Relaxed surfaces of Nb3Ru7O20 (Cmm2)

Miller indices refer to the conventional cell with roughly a = 6.4 Å, b = 32.7 Å, c = 3.1 Å. A slab's termination, or an adsorbate's site, needn't be the most stable one. Unless it was free, the lattice is the bulk crystal's, which may come from another functional.

A (010) slab (3 Nb, 20 O and 7 Ru atoms, net moment 4.1 μB), relaxed in r2SCAN with the first 17 atoms held:
30
Lattice="3.1461 0 0 0 6.3821 0 0 0 30.4391" pbc="T T F"
O 0.196 0 6.215
Nb 1.911 0 7.363
O 1.593 1.962 7.4
O 1.593 4.42 7.4
Ru 0.031 3.191 7.587
O 0.043 0 8.794
O 0.025 3.191 9.436
O 1.616 1.242 10.734
Ru 1.595 3.191 10.654
O 1.616 5.14 10.734
Ru 0.05 0 10.838
O 0.025 3.191 11.894
O 0.025 0 12.723
Ru 0.05 3.191 13.778
O 1.616 1.949 13.882
O 1.616 4.433 13.882
Ru 1.595 0 13.962
O 0.009 0 15.208
O 0.092 3.191 15.868
Ru 3.116 0 17.119
O 1.508 1.265 17.146
Nb 1.824 3.191 17.102
O 1.508 5.117 17.146
O 3.136 3.191 18.492
O 3.146 0 19.134
Ru 0.059 3.191 20.41
O 1.642 1.962 20.534
O 1.642 4.42 20.534
Nb 1.312 0 20.568
O 3.021 0 21.714

A (010) slab with H added as an adsorbate (1 H, 6 Nb, 40 O and 14 Ru atoms, net moment 9.2 μB), relaxed in r2SCAN with the first 34 atoms held:
61
Lattice="6.2923 0 0 0 6.3821 0 0 0 30.4391" pbc="T T F"
O 0.196 0 6.215
O 3.342 0 6.215
Nb 1.911 0 7.363
Nb 5.057 0 7.363
O 1.593 1.962 7.4
O 4.74 1.962 7.4
O 1.593 4.42 7.4
O 4.74 4.42 7.4
Ru 0.031 3.191 7.587
Ru 3.178 3.191 7.587
O 0.043 0 8.794
O 3.189 0 8.794
O 0.025 3.191 9.436
O 3.171 3.191 9.436
O 1.616 1.242 10.734
O 4.762 1.242 10.734
Ru 1.595 3.191 10.654
Ru 4.741 3.191 10.654
O 1.616 5.14 10.734
O 4.762 5.14 10.734
Ru 0.05 0 10.838
Ru 3.196 0 10.838
O 0.025 3.191 11.894
O 3.171 3.191 11.894
O 0.025 0 12.723
O 3.171 0 12.723
Ru 0.05 3.191 13.778
Ru 3.196 3.191 13.778
O 1.616 1.949 13.882
O 4.762 1.949 13.882
O 1.616 4.433 13.882
O 4.762 4.433 13.882
Ru 1.595 0 13.962
Ru 4.741 0 13.962
O 0.011 0 15.212
O 3.16 0 15.208
O 0.088 3.191 15.838
O 3.211 3.191 15.853
Ru 3.127 0 17.113
Ru 6.276 0 17.125
O 1.526 1.256 17.138
Nb 1.814 3.191 17.108
Nb 5.007 3.191 17.145
O 1.526 5.126 17.138
O 4.67 1.263 17.154
O 4.67 5.119 17.154
O 0.078 3.191 18.398
O 3.183 3.191 18.477
O 0.013 0 19.137
O 3.146 0 19.134
Ru 3.194 3.191 20.411
Nb 1.32 0 20.587
Nb 4.466 0 20.564
O 1.614 1.961 20.573
O 4.797 1.956 20.567
Ru 0.05 3.191 20.621
O 1.614 4.421 20.573
O 4.797 4.426 20.567
O 3.03 0 21.707
O 6.173 0 21.71
H 0.044 3.191 22.191
